Relaxed structures from a DFT study of the intrinsic stacking fault on (111) in a random zinc-blende CdTe0.5Se0.5 alloy

They can include metastable forms and reference structures, such as a clean host or a free molecule. Learned potentials proposed many of the starting structures, and made any amorphous part.

The alloy (72 Cd, 36 Se and 36 Te atoms), relaxed in r2SCAN:
144
Lattice="13.4558 -7.7687 0 0 15.5375 0 2.2426 1.2948 21.9823" pbc="T T T"
Cd 0.117 5.281 0.316
Cd 2.242 9.152 0.309
Cd 4.347 12.998 0.339
Cd 6.571 8.948 0.428
Cd 8.96 -2.681 0.492
Cd 6.611 1.181 0.524
Cd 11.345 1.241 0.525
Cd 2.216 1.378 0.451
Cd 4.362 5.253 0.533
Cd 11.367 9.004 0.465
Cd 0.112 13.059 0.529
Cd 8.999 5.116 0.644
Te 13.531 -2.593 3.136
Se 2.258 1.329 3.145
Te 2.224 9.11 3.138
Se 6.711 1.347 3.196
Se 11.183 1.367 3.198
Se 4.539 5.129 3.199
Se 13.427 5.236 3.189
Te 4.391 13.013 3.169
Te 8.969 -2.558 3.287
Se 8.97 5.09 3.318
Te 6.688 8.974 3.257
Te 11.299 9.003 3.291
Cd 4.469 2.57 4
Cd 13.36 2.694 4.015
Cd 11.3 -1.152 4.068
Cd 6.657 -1.145 4.098
Cd 8.935 2.535 4.115
Cd 2.396 6.444 4.069
Cd 2.095 14.361 4.1
Cd 13.612 -5.198 4.241
Cd 6.738 6.308 4.184
Cd 11.19 6.319 4.166
Cd 8.976 10.315 4.232
Cd 4.471 10.41 4.268
Te 4.488 2.614 6.838
Se 8.929 2.63 6.814
Te 13.415 2.67 6.838
Se 11.153 6.466 6.839
Se 13.463 -5.195 6.918
Te 6.705 -1.317 6.911
Te 11.263 -1.347 6.88
Te 2.307 6.478 6.881
Se 6.793 6.499 6.862
Se 8.958 10.221 6.902
Se 4.559 10.354 6.937
Te 2.17 14.287 6.933
Cd 11.236 9.019 7.64
Cd 8.981 -2.781 7.685
Cd 11.085 1.341 7.723
Cd 8.968 5.183 7.683
Cd 2.315 9.155 7.741
Cd 6.805 1.349 7.836
Cd 4.656 5.251 7.813
Cd 6.731 9.016 7.809
Cd 13.531 -2.701 7.909
Cd 2.181 1.392 7.942
Cd 13.281 5.279 7.897
Cd 4.429 12.852 7.886
Te 8.939 -2.608 10.504
Se 6.647 1.276 10.506
Te 11.188 1.298 10.534
Te 8.963 5.219 10.523
Te 11.292 9.048 10.479
Se 6.669 9.083 10.509
Se 13.534 -2.667 10.592
Se 2.253 1.285 10.608
Te 4.488 5.151 10.627
Se 13.475 5.252 10.562
Te 2.278 9.095 10.562
Se 4.436 12.928 10.561
Cd 6.603 -1.252 11.341
Cd 11.333 -1.398 11.396
Cd 8.806 2.534 11.403
Cd 13.456 2.738 11.411
Cd 8.9 10.256 11.36
Cd 2.252 14.252 11.377
Cd 13.556 -5.173 11.54
Cd 4.479 2.463 11.5
Cd 6.714 6.618 11.543
Cd 4.572 10.425 11.529
Cd 11.307 6.436 11.552
Cd 2.164 6.459 11.569
Se 13.51 -5.203 14.21
Te 6.641 -1.278 14.174
Te 11.311 -1.346 14.225
Se 4.436 2.599 14.175
Te 13.532 2.609 14.228
Te 8.903 2.668 14.199
Se 2.301 6.451 14.244
Se 6.647 6.508 14.216
Se 11.23 6.538 14.216
Se 4.48 10.278 14.208
Te 8.963 10.273 14.175
Te 2.25 14.279 14.222
Cd 2.249 3.882 15.006
Cd 6.546 3.971 15.043
Cd 11.308 -4.009 15.134
Cd 8.981 -0.007 15.092
Cd 11.236 4.016 15.051
Cd 8.923 7.601 15.063
Cd 6.629 11.575 15.075
Cd 13.611 -0.043 15.198
Cd 4.473 7.762 15.156
Cd 13.394 7.826 15.163
Cd 2.402 11.636 15.214
Cd 4.464 0.163 15.27
Se 11.274 -3.962 17.806
Te 2.241 3.88 17.829
Se 13.525 7.798 17.847
Se 4.436 0.015 17.943
Te 8.961 -0.03 17.906
Se 13.55 0.009 17.867
Te 6.653 3.889 17.875
Te 11.3 3.905 17.859
Se 4.393 7.801 17.858
Te 8.97 7.773 17.875
Te 6.637 11.616 17.886
Se 2.285 11.653 17.888
Cd 13.365 -2.541 18.644
Cd 9.077 -2.744 18.665
Cd 11.349 1.228 18.733
Cd 13.601 5.27 18.714
Cd 11.347 9.059 18.744
Cd 2.243 1.245 18.845
Cd 8.986 5.139 18.849
Cd 6.589 8.963 18.837
Cd 2.236 9.117 18.788
Cd 4.378 13.031 18.814
Cd 6.616 1.248 18.901
Cd 4.442 5.327 18.866
Te 13.521 -2.599 21.457
Se 2.341 1.303 21.528
Se 4.508 5.209 21.535
Se 6.61 9.022 21.513
Se 2.302 9.113 21.467
Te 8.893 12.895 21.481
Se 4.424 12.999 21.484
Se 6.623 1.321 21.574
Te 11.239 1.278 21.56
Te 13.556 5.199 21.554
Te 11.238 9.032 21.563
Te 8.907 5.163 21.654

The alloy (72 Cd, 36 Se and 36 Te atoms), relaxed in r2SCAN:
144
Lattice="13.4558 -7.7687 0 0 15.5375 0 -2.2426 1.2948 21.9833" pbc="T T T"
Cd 0.119 5.28 0.345
Cd 2.238 9.151 0.282
Cd 4.349 13.001 0.346
Cd 8.96 -2.691 0.446
Cd 2.213 1.383 0.438
Cd 11.358 -6.547 0.462
Cd 6.614 1.183 0.532
Cd 11.348 1.236 0.528
Cd 4.357 5.259 0.528
Cd 6.574 8.953 0.461
Cd 0.092 13.053 0.541
Cd 9.008 5.119 0.637
Se 2.246 1.34 3.128
Te 2.211 9.107 3.109
Te 8.984 -2.574 3.239
Te 4.399 -2.526 3.175
Se 6.719 1.348 3.207
Se 11.193 1.367 3.201
Se 4.534 5.139 3.193
Te 0.075 5.18 3.169
Se -0.065 12.998 3.204
Se 8.995 5.097 3.31
Te 6.71 8.983 3.292
Te 11.285 8.98 3.289
Cd 2.075 -1.175 4.042
Cd 4.462 2.574 3.979
Cd -0.086 10.457 4.033
Cd 6.696 -1.162 4.071
Cd 11.275 -1.151 4.07
Cd 8.951 2.55 4.107
Cd 2.403 6.465 4.082
Cd 0.127 2.553 4.233
Cd 6.754 6.288 4.16
Cd 9.01 -5.198 4.267
Cd 11.18 6.329 4.254
Cd 4.445 10.39 4.25
Te 4.477 2.624 6.813
Se 8.973 2.66 6.806
Se 6.827 6.461 6.835
Te 6.773 -1.35 6.883
Te 11.203 -1.332 6.884
Se -0.047 2.554 6.911
Te 2.307 6.516 6.895
Se 11.137 6.49 6.94
Se 4.515 10.306 6.916
Se 9.006 10.277 6.939
Te -0.023 10.416 6.862
Te 2.135 14.286 6.866
Cd 6.832 1.345 7.71
Cd 6.761 9.012 7.653
Cd 4.43 12.859 7.701
Cd 11.098 1.341 7.754
Cd 0.045 5.078 7.792
Cd 8.965 5.171 7.789
Cd 4.661 5.269 7.786
Cd 11.215 9.036 7.812
Cd 8.999 -2.772 7.9
Cd 2.155 1.387 7.865
Cd 2.295 9.155 7.9
Cd -0.167 13.022 7.904
Se 2.138 1.285 10.527
Te 6.751 1.307 10.523
Se 9.02 5.23 10.483
Te 6.791 9.043 10.49
Se 11.232 9.032 10.513
Te 4.436 12.956 10.517
Se 9.036 -2.682 10.585
Te 11.229 1.315 10.569
Te -0.016 5.128 10.619
Te 4.508 5.232 10.601
Se 2.192 9.119 10.579
Se -0.064 12.961 10.571
Cd 6.851 -1.39 11.39
Cd 4.341 2.514 11.367
Cd 11.203 6.497 11.377
Cd 4.431 10.289 11.402
Cd 2.101 14.3 11.371
Cd 9.092 -5.198 11.495
Cd -0.044 2.448 11.514
Cd 8.989 2.757 11.452
Cd 6.885 6.427 11.548
Cd 2.21 6.617 11.527
Cd 0.059 10.45 11.518
Cd 11.121 -1.327 11.565
Se 9.034 -5.21 14.178
Te 6.825 -1.345 14.22
Se 11.269 -1.319 14.241
Se -0.058 2.593 14.182
Te 4.418 2.652 14.175
Se 2.153 6.502 14.206
Se 6.762 6.539 14.214
Te 11.212 6.515 14.219
Se -0.018 10.281 14.201
Te 4.485 10.28 14.207
Te 2.152 14.257 14.197
Te 9.043 2.621 14.257
Cd 11.212 -3.887 15.004
Cd 2.065 3.962 15.03
Cd 4.438 7.588 15.04
Cd 4.498 -0.009 15.102
Cd 6.73 4.018 15.053
Cd 6.847 11.53 15.129
Cd 2.131 11.568 15.079
Cd 9.125 -0.044 15.194
Cd 11.376 3.876 15.225
Cd -0.015 7.763 15.153
Cd 8.91 7.836 15.174
Cd -0.03 0.16 15.28
Te 11.216 -3.893 17.826
Se 6.8 11.578 17.803
Te 4.481 -0.033 17.914
Se 9.065 0.007 17.864
Te 2.171 3.887 17.867
Te 6.808 3.907 17.859
Se 11.261 3.886 17.897
Se -0.087 7.804 17.856
Te 4.486 7.765 17.859
Se 9.039 7.801 17.854
Te 2.147 11.614 17.89
Se -0.049 15.554 17.951
Cd 8.891 -2.541 18.647
Cd 6.868 1.232 18.733
Cd 9.114 5.268 18.705
Cd 6.853 9.06 18.738
Cd 4.593 12.784 18.655
Cd 11.208 1.343 18.785
Cd 2.114 8.96 18.837
Cd -0.106 13.036 18.827
Cd 2.135 1.25 18.903
Cd 4.497 5.14 18.857
Cd -0.04 5.328 18.858
Cd 11.213 9.013 18.853
Te 9.05 -2.609 21.458
Se -2.148 1.296 21.535
Se 0.018 5.216 21.53
Te 9.067 5.19 21.545
Se 2.134 9.029 21.515
Se -2.186 9.103 21.464
Te 4.398 12.886 21.473
Se -0.067 13.008 21.496
Se 2.14 1.324 21.577
Te 6.754 1.281 21.559
Te 6.741 9.033 21.557
Te 4.421 5.166 21.662

The alloy (72 Cd, 36 Se and 36 Te atoms), relaxed in r2SCAN:
144
Lattice="13.4558 -7.7687 0 0 15.5375 0 0 -2.5896 21.9818" pbc="T T T"
Cd 4.347 -2.542 0.327
Cd 2.234 9.153 0.308
Cd 11.364 -6.548 0.429
Cd 2.218 1.377 0.444
Cd 0.123 5.281 0.351
Cd 8.961 -2.684 0.484
Cd 6.611 1.182 0.526
Cd 11.356 1.245 0.515
Cd 4.359 5.252 0.512
Cd 6.569 8.95 0.464
Cd 0.096 13.042 0.542
Cd 9.002 5.116 0.658
Se 2.258 1.334 3.136
Te 2.201 9.112 3.138
Te 4.394 -2.527 3.154
Se 6.715 1.35 3.199
Se 11.201 1.381 3.186
Se 4.534 5.137 3.176
Te 0.08 5.193 3.174
Se 13.407 5.213 3.206
Te 11.292 -6.556 3.251
Te 8.976 -2.557 3.278
Se 8.983 5.094 3.332
Te 6.687 8.977 3.295
Cd 4.469 2.587 3.984
Cd 2.085 -1.184 4.053
Cd 6.661 -1.15 4.085
Cd 11.286 -1.124 4.073
Cd 8.955 2.53 4.1
Cd 13.359 2.684 4.088
Cd 2.42 6.463 4.091
Cd 9.008 -5.22 4.221
Cd 0.126 2.554 4.204
Cd 6.732 6.285 4.183
Cd 11.197 6.332 4.211
Cd 4.436 10.411 4.266
Te 4.495 2.644 6.821
Se 8.987 2.612 6.798
Se 9.014 -5.308 6.89
Se 13.413 -5.222 6.88
Te 2.144 -1.262 6.878
Te 6.702 -1.318 6.897
Te 11.225 -1.284 6.884
Te 13.411 2.651 6.924
Se 6.78 6.441 6.858
Te 2.343 6.505 6.906
Se 11.165 6.496 6.89
Se 4.509 10.346 6.932
Cd 6.746 9.012 7.624
Cd 8.977 -2.778 7.693
Cd 0.057 5.068 7.739
Cd 8.985 5.155 7.653
Cd 11.234 -6.515 7.803
Cd 4.405 -2.67 7.83
Cd 2.17 1.393 7.827
Cd 6.832 1.373 7.766
Cd 11.087 1.357 7.89
Cd 4.643 5.24 7.92
Cd 13.291 5.283 7.935
Cd 2.303 9.149 7.883
Se 11.288 -6.536 10.513
Se 4.367 -2.634 10.504
Te 8.971 -2.626 10.511
Te 9.042 5.159 10.488
Te 6.693 9.072 10.453
Te 2.215 1.279 10.64
Te 6.739 1.347 10.588
Se 11.237 1.359 10.559
Te 0.05 5.173 10.561
Se 4.466 5.224 10.589
Se 13.438 5.172 10.6
Se 2.208 9.078 10.558
Cd 6.567 -1.385 11.329
Cd 9.097 -5.305 11.397
Cd 11.228 -1.167 11.385
Cd 6.694 6.423 11.393
Cd 0.007 10.374 11.374
Cd 4.372 10.398 11.389
Cd 2.21 -1.422 11.489
Cd 11.3 6.512 11.513
Cd 2.325 6.562 11.506
Cd 13.344 -5.21 11.604
Cd 9.092 2.557 11.586
Cd 4.461 2.734 11.55
Te 6.661 -1.232 14.145
Te 9.07 -5.242 14.222
Se 2.194 -1.287 14.168
Te 11.289 -1.276 14.209
Se 4.397 2.617 14.223
Se 8.995 2.656 14.242
Se 2.228 6.396 14.193
Te 6.732 6.403 14.201
Se 11.268 6.458 14.191
Te 0.007 10.394 14.22
Te 4.409 10.366 14.206
Se 0.047 2.56 14.268
Cd 0.008 -0.013 15.012
Cd 4.317 0.071 15.032
Cd 8.983 0.117 15.032
Cd 6.752 -3.884 15.095
Cd 6.674 3.718 15.053
Cd 4.375 7.676 15.085
Cd 11.358 -3.92 15.2
Cd 2.226 3.882 15.153
Cd 11.161 3.956 15.163
Cd 9.082 7.645 15.16
Cd 0.153 7.75 15.211
Cd 2.22 11.816 15.265
Te 0 -0.01 17.834
Te 9.054 0.017 17.842
Se 11.283 3.921 17.847
Se 9.042 7.695 17.826
Te 6.726 -3.913 17.909
Se 11.305 -3.87 17.868
Te 4.416 0.004 17.866
Se 2.154 3.92 17.857
Te 6.722 3.89 17.869
Te 4.392 7.732 17.895
Se 0.04 7.769 17.885
Se 2.197 11.668 17.939
Cd 11.135 -6.417 18.654
Cd 9.108 -2.65 18.742
Cd 11.352 1.388 18.697
Cd 9.097 5.17 18.744
Cd 6.835 8.908 18.665
Cd 13.452 -2.538 18.786
Cd 6.748 1.256 18.845
Cd 4.348 5.081 18.847
Cd 2.13 9.149 18.815
Cd 0.006 12.892 18.85
Cd 4.377 -2.634 18.896
Cd 2.202 1.443 18.857
Te 11.289 -6.482 21.466
Se 0.105 -2.599 21.531
Se 2.259 1.324 21.529
Te 11.303 1.315 21.539
Se 4.368 5.146 21.522
Se 0.062 5.218 21.464
Te 6.651 9.003 21.483
Se 2.174 9.115 21.485
Se 4.384 -2.564 21.568
Te 8.999 -2.604 21.567
Te 8.98 5.141 21.563
Te 6.668 1.279 21.651

The alloy (72 Cd, 36 Se and 36 Te atoms), relaxed in r2SCAN:
144
Lattice="13.4558 -7.7687 0 0 15.5375 0 -2.2426 1.2948 21.9839" pbc="T T T"
Cd 0.122 5.27 0.339
Cd 2.24 9.149 0.297
Cd 11.359 -6.547 0.439
Cd 4.35 12.996 0.357
Cd 8.96 -2.678 0.468
Cd 6.624 1.188 0.508
Cd 11.352 1.233 0.518
Cd 2.206 1.379 0.452
Cd 4.361 5.251 0.514
Cd 6.569 8.955 0.451
Cd 0.1 13.053 0.548
Cd 8.996 5.121 0.637
Se 2.231 1.329 3.145
Te 2.222 9.104 3.126
Se 6.73 1.368 3.179
Se 11.193 1.36 3.192
Se 4.536 5.126 3.178
Te 0.076 5.167 3.164
Se -0.046 12.993 3.21
Te 4.401 12.993 3.186
Te 8.969 -2.545 3.26
Se 8.969 5.103 3.31
Te 6.698 8.995 3.281
Te 11.273 8.975 3.263
Cd 4.463 2.558 3.961
Cd -0.089 10.445 4.024
Cd 2.097 -1.187 4.071
Cd 11.291 -1.154 4.072
Cd 6.663 -1.123 4.064
Cd 8.963 2.555 4.103
Cd 2.408 6.45 4.065
Cd 9.006 -5.191 4.226
Cd 0.098 2.544 4.234
Cd 6.729 6.313 4.159
Cd 11.178 6.317 4.206
Cd 4.451 10.383 4.297
Te 4.494 2.62 6.789
Se 9.001 2.669 6.801
Se 6.763 6.489 6.834
Te -0.026 10.418 6.848
Te 6.741 -1.292 6.867
Te 11.217 -1.348 6.884
Se -0.087 2.538 6.912
Te 2.333 6.474 6.874
Se 11.157 6.463 6.882
Se 9.01 10.294 6.893
Te 2.156 14.255 6.898
Se 4.523 10.309 6.965
Cd 8.998 0.17 7.739
Cd 6.827 3.964 7.685
Cd 8.956 7.744 7.667
Cd 6.793 11.538 7.69
Cd 2.107 3.801 7.752
Cd 11.129 3.962 7.827
Cd 0.027 7.78 7.807
Cd -0.17 15.56 7.834
Cd 11.174 -4.003 7.888
Cd 4.465 0.016 7.856
Cd 4.638 7.766 7.864
Cd 2.338 11.591 7.867
Se 4.417 -0.05 10.518
Te 6.774 3.918 10.511
Se 11.303 3.945 10.505
Se 4.492 7.774 10.548
Te 8.997 7.776 10.508
Te 6.716 11.635 10.51
Se 2.207 11.673 10.542
Se -0.031 15.528 10.508
Se 11.216 -3.936 10.591
Te 9.013 0.027 10.554
Te 2.17 3.837 10.566
Te 0.024 7.802 10.626
Cd 2.185 14.248 11.314
Cd 6.63 -1.228 11.401
Cd 4.502 2.462 11.353
Cd 9.156 2.699 11.449
Cd 11.303 6.437 11.434
Cd 4.369 10.323 11.359
Cd 11.238 -1.427 11.549
Cd -0.122 2.469 11.511
Cd 2.353 6.498 11.52
Cd 6.662 6.567 11.537
Cd -0.001 10.482 11.508
Cd 9.032 -5.14 11.555
Se 9.007 -5.19 14.227
Te 6.792 -1.319 14.229
Se 11.29 -1.35 14.232
Se -0.066 2.597 14.183
Te 4.462 2.652 14.165
Se 2.18 6.471 14.2
Se 6.718 6.562 14.207
Se -0.035 10.289 14.199
Te 4.454 10.288 14.174
Te 2.164 14.262 14.154
Te 9.086 2.611 14.255
Te 11.222 6.501 14.267
Cd 11.211 -3.9 15.036
Cd 2.089 3.933 15.014
Cd 6.77 4.03 15.021
Cd 4.478 0.006 15.135
Cd 4.417 7.612 15.07
Cd 0.003 7.754 15.114
Cd 6.798 11.549 15.125
Cd 2.115 11.584 15.067
Cd 9.138 -0.062 15.164
Cd 8.891 7.835 15.153
Cd -0.011 0.159 15.27
Cd 11.387 3.869 15.284
Se 9.069 0.001 17.842
Te 6.822 3.913 17.833
Se -0.084 7.799 17.83
Se 9.033 7.799 17.841
Se 6.784 11.587 17.8
Te 11.21 -3.893 17.851
Te 4.468 -0.022 17.937
Te 2.174 3.879 17.854
Se 11.259 3.882 17.941
Te 4.477 7.782 17.876
Te 2.143 11.622 17.88
Se -0.042 15.555 17.945
Cd 8.877 -2.537 18.648
Cd 6.877 1.237 18.71
Cd 9.108 5.277 18.724
Cd 6.857 9.068 18.733
Cd 4.583 12.791 18.663
Cd 11.212 1.323 18.785
Cd 4.503 5.138 18.826
Cd -0.031 5.329 18.849
Cd 2.096 8.97 18.836
Cd 11.212 9.002 18.844
Cd -0.1 13.041 18.837
Cd 2.123 1.259 18.927
Te 9.04 -2.602 21.46
Se -2.145 1.289 21.528
Te 6.762 1.282 21.54
Se 0.021 5.206 21.524
Se 2.128 9.027 21.512
Se -2.179 9.095 21.466
Te 4.403 12.893 21.48
Se -0.064 13.004 21.504
Se 2.137 1.322 21.596
Te 4.424 5.167 21.633
Te 9.066 5.195 21.561
Te 6.738 9.033 21.552

The alloy (72 Cd, 36 Se and 36 Te atoms), relaxed in r2SCAN:
144
Lattice="13.4558 -7.7687 0 0 15.5375 0 0 -2.5896 21.9816" pbc="T T T"
Cd 0.117 5.276 0.346
Cd 2.239 9.154 0.297
Cd 11.358 -6.549 0.449
Cd 4.343 -2.543 0.356
Cd 6.564 8.955 0.448
Cd 8.957 -2.673 0.475
Cd 6.62 1.191 0.511
Cd 11.353 1.239 0.518
Cd 2.21 1.378 0.45
Cd 4.368 5.246 0.508
Cd 0.102 13.053 0.545
Cd 8.998 5.123 0.641
Se 2.239 1.325 3.142
Te 2.211 9.097 3.125
Te 4.397 -2.539 3.187
Se 6.732 1.368 3.182
Se 11.194 1.364 3.192
Se 4.545 5.117 3.172
Te 0.066 5.157 3.171
Se 13.419 5.223 3.207
Te 11.276 -6.564 3.272
Te 8.959 -2.54 3.267
Se 8.977 5.11 3.315
Te 6.693 8.981 3.277
Cd 4.465 2.554 3.964
Cd 13.364 2.681 4.036
Cd 2.41 6.434 4.045
Cd 2.096 -1.183 4.084
Cd 6.654 -1.118 4.084
Cd 11.285 -1.149 4.071
Cd 8.965 2.56 4.098
Cd 8.996 -5.194 4.208
Cd 0.11 2.53 4.242
Cd 6.73 6.303 4.177
Cd 11.194 6.314 4.213
Cd 4.446 10.381 4.273
Te 4.489 2.611 6.792
Se 8.997 2.684 6.796
Se 13.402 -5.264 6.922
Se 8.998 -5.246 6.872
Te 2.15 -1.259 6.913
Te 6.722 -1.27 6.892
Te 11.206 -1.329 6.88
Te 13.421 2.674 6.86
Te 2.343 6.451 6.853
Se 6.759 6.471 6.853
Se 11.187 6.462 6.89
Se 4.518 10.316 6.938
Cd 8.973 7.732 7.627
Cd 6.783 -3.991 7.667
Cd 8.987 0.196 7.747
Cd 6.813 3.936 7.71
Cd 11.197 -4.016 7.793
Cd 2.12 3.793 7.786
Cd 0.051 7.784 7.753
Cd 4.625 7.779 7.839
Cd 2.351 11.613 7.845
Cd 13.291 -7.76 7.932
Cd 4.443 0.032 7.916
Cd 11.106 3.971 7.86
Se 11.267 -3.958 10.486
Te 6.7 -3.904 10.486
Te 6.74 3.857 10.54
Se 11.251 3.945 10.542
Se 4.46 7.804 10.52
Te 9.022 7.757 10.461
Se 2.231 11.707 10.519
Se 13.426 -7.796 10.62
Se 4.378 -0.014 10.58
Te 9.013 0.066 10.562
Te 2.191 3.835 10.605
Te 0.071 7.816 10.566
Cd 6.619 -1.221 11.34
Cd 9.068 -5.126 11.413
Cd 11.272 -1.447 11.375
Cd 2.198 -1.312 11.435
Cd 6.644 6.563 11.383
Cd 4.354 10.334 11.391
Cd 0.015 10.507 11.406
Cd 4.473 2.471 11.536
Cd 11.274 6.422 11.524
Cd 13.345 -5.272 11.555
Cd 9.123 2.713 11.573
Cd 2.357 6.497 11.55
Se 2.189 -1.268 14.129
Te 9.066 -5.205 14.235
Te 11.307 -1.331 14.202
Te 6.678 -1.202 14.159
Se 0.046 2.546 14.231
Se 4.405 2.568 14.211
Te 13.45 2.648 14.249
Se 9.003 2.683 14.234
Se 2.241 6.375 14.231
Te 6.71 6.427 14.192
Se 11.25 6.445 14.202
Te 4.391 10.363 14.212
Cd 13.454 -7.788 14.991
Cd 9.023 0.13 14.996
Cd 6.666 3.725 15.015
Cd 6.733 -3.865 15.086
Cd 4.312 0.045 15.064
Cd 2.231 3.844 15.134
Cd 4.368 7.686 15.125
Cd 9.065 7.663 15.135
Cd 11.379 -3.949 15.239
Cd 11.148 3.965 15.211
Cd 0.152 7.746 15.188
Cd 2.214 11.842 15.257
Te 0 -0.014 17.818
Te 9.072 0.02 17.813
Se 2.154 3.906 17.843
Te 6.718 3.891 17.838
Se 9.034 7.7 17.807
Te 6.718 -3.906 17.902
Se 11.315 -3.886 17.894
Te 4.413 -0.009 17.888
Se 11.277 3.918 17.881
Te 4.389 7.731 17.925
Se 0.041 7.767 17.872
Se 2.197 11.676 17.936
Cd 11.133 -6.438 18.661
Cd 9.109 -2.646 18.719
Cd 11.358 1.378 18.713
Cd 9.081 5.179 18.736
Cd 6.836 8.918 18.665
Cd 6.761 1.256 18.812
Cd 4.346 5.065 18.838
Cd 0.009 5.232 18.784
Cd 2.121 9.157 18.813
Cd 4.374 -2.646 18.921
Cd 2.195 1.437 18.86
Cd 0.007 12.898 18.852
Te 11.282 -6.488 21.471
Se 0.098 -2.591 21.532
Te 9.001 -2.598 21.545
Se 2.258 1.323 21.532
Se 4.368 5.139 21.513
Se 0.063 5.217 21.465
Te 6.645 9.013 21.483
Se 2.174 9.121 21.486
Se 4.381 -2.565 21.59
Te 6.674 1.283 21.622
Te 11.31 1.313 21.552
Te 8.977 5.151 21.554

The alloy (72 Cd, 36 Se and 36 Te atoms), relaxed in r2SCAN:
144
Lattice="13.4558 -7.7687 0 0 15.5375 0 2.2426 1.2948 21.9825" pbc="T T T"
Cd 0.121 5.274 0.35
Cd 2.236 9.147 0.297
Cd 2.209 1.371 0.447
Cd 6.57 8.956 0.449
Cd 11.356 8.997 0.443
Cd 4.341 12.994 0.353
Cd 8.954 -2.686 0.463
Cd 6.62 1.186 0.505
Cd 11.348 1.237 0.527
Cd 4.36 5.247 0.508
Cd 0.107 13.057 0.545
Cd 8.994 5.123 0.652
Se 2.241 1.32 3.139
Te 2.214 9.094 3.127
Te 13.537 -2.604 3.173
Se 6.733 1.365 3.179
Se 11.194 1.371 3.2
Se 4.544 5.121 3.172
Se 13.418 5.229 3.208
Te 4.397 12.993 3.182
Te 8.965 -2.551 3.257
Se 8.972 5.111 3.323
Te 6.701 8.988 3.277
Te 11.276 8.989 3.268
Cd 4.466 2.556 3.957
Cd 13.371 2.685 4.036
Cd 6.66 -1.127 4.065
Cd 11.288 -1.15 4.053
Cd 8.959 2.561 4.108
Cd 2.42 6.438 4.07
Cd 2.101 14.35 4.086
Cd 13.574 -5.233 4.235
Cd 6.726 6.312 4.173
Cd 11.189 6.328 4.199
Cd 8.997 10.344 4.238
Cd 4.45 10.377 4.273
Te 4.483 2.617 6.786
Se 8.987 2.685 6.807
Se 6.747 6.487 6.849
Se 13.409 -5.251 6.915
Te 6.72 -1.294 6.87
Te 11.208 -1.334 6.86
Te 13.44 2.669 6.86
Te 2.36 6.45 6.88
Se 11.169 6.475 6.876
Se 4.522 10.299 6.939
Se 8.986 10.285 6.904
Te 2.157 14.26 6.913
Cd 13.504 0.004 7.743
Cd 8.978 0.178 7.715
Cd 6.798 3.959 7.7
Cd 8.955 7.722 7.665
Cd 6.764 11.538 7.704
Cd 11.195 -4.015 7.788
Cd 2.122 3.791 7.818
Cd 11.121 3.979 7.822
Cd 4.457 0.031 7.881
Cd 4.635 7.783 7.895
Cd 13.29 7.781 7.883
Cd 2.374 11.597 7.867
Se 11.261 -3.961 10.477
Se 4.393 -0.008 10.542
Te 8.995 0.028 10.526
Te 6.714 3.905 10.528
Se 11.283 3.969 10.499
Te 8.98 7.731 10.505
Te 6.656 11.643 10.527
Se 2.283 11.688 10.541
Te 13.517 0.024 10.556
Te 2.192 3.839 10.641
Se 13.435 7.743 10.563
Se 4.488 7.819 10.583
Cd 13.49 2.729 11.345
Cd 11.254 -1.451 11.387
Cd 6.601 -1.206 11.391
Cd 9.124 2.707 11.401
Cd 9.049 10.418 11.369
Cd 2.207 14.238 11.373
Cd 13.33 -5.297 11.536
Cd 4.491 2.453 11.527
Cd 11.296 6.449 11.499
Cd 6.623 6.552 11.547
Cd 4.363 10.315 11.548
Cd 2.367 6.52 11.561
Se 13.455 -5.223 14.211
Te 11.304 -1.368 14.221
Te 6.645 -1.268 14.216
Se 4.447 2.6 14.197
Te 13.537 2.614 14.178
Te 8.96 2.694 14.201
Se 2.34 6.449 14.239
Se 6.625 6.492 14.218
Se 11.23 6.54 14.176
Se 4.424 10.252 14.227
Te 8.976 10.308 14.182
Te 2.237 14.279 14.224
Cd 2.222 3.865 14.952
Cd 6.575 3.956 15.047
Cd 8.918 7.608 14.999
Cd 6.595 11.561 15.037
Cd 9.001 0.013 15.089
Cd 13.622 -0.043 15.138
Cd 11.277 4.039 15.07
Cd 11.3 -4.004 15.204
Cd 4.477 7.752 15.21
Cd 13.375 7.816 15.171
Cd 2.372 11.641 15.236
Cd 4.452 0.16 15.282
Se 13.556 0.011 17.821
Te 2.235 3.874 17.791
Te 8.968 7.775 17.826
Se 11.277 -3.951 17.856
Te 8.967 -0.021 17.904
Te 6.662 3.881 17.878
Te 11.32 3.913 17.868
Se 4.401 7.796 17.895
Se 13.519 7.797 17.852
Te 6.627 11.609 17.86
Se 2.281 11.651 17.905
Se 4.433 0.014 17.953
Cd 13.387 -2.524 18.644
Cd 9.055 -2.738 18.655
Cd 11.365 1.227 18.718
Cd 13.61 5.279 18.74
Cd 11.332 9.049 18.738
Cd 2.238 1.252 18.841
Cd 8.994 5.151 18.828
Cd 6.608 8.966 18.842
Cd 2.228 9.108 18.79
Cd 4.383 13.028 18.819
Cd 6.618 1.243 18.909
Cd 4.434 5.305 18.857
Te 13.53 -2.597 21.456
Se 2.336 1.295 21.525
Te 11.247 1.278 21.545
Se 4.499 5.2 21.53
Se 6.616 9.026 21.515
Se 2.298 9.098 21.47
Te 8.879 12.893 21.474
Se 4.418 12.998 21.489
Se 6.624 1.317 21.582
Te 8.912 5.168 21.635
Te 13.552 5.2 21.573
Te 11.222 9.03 21.556
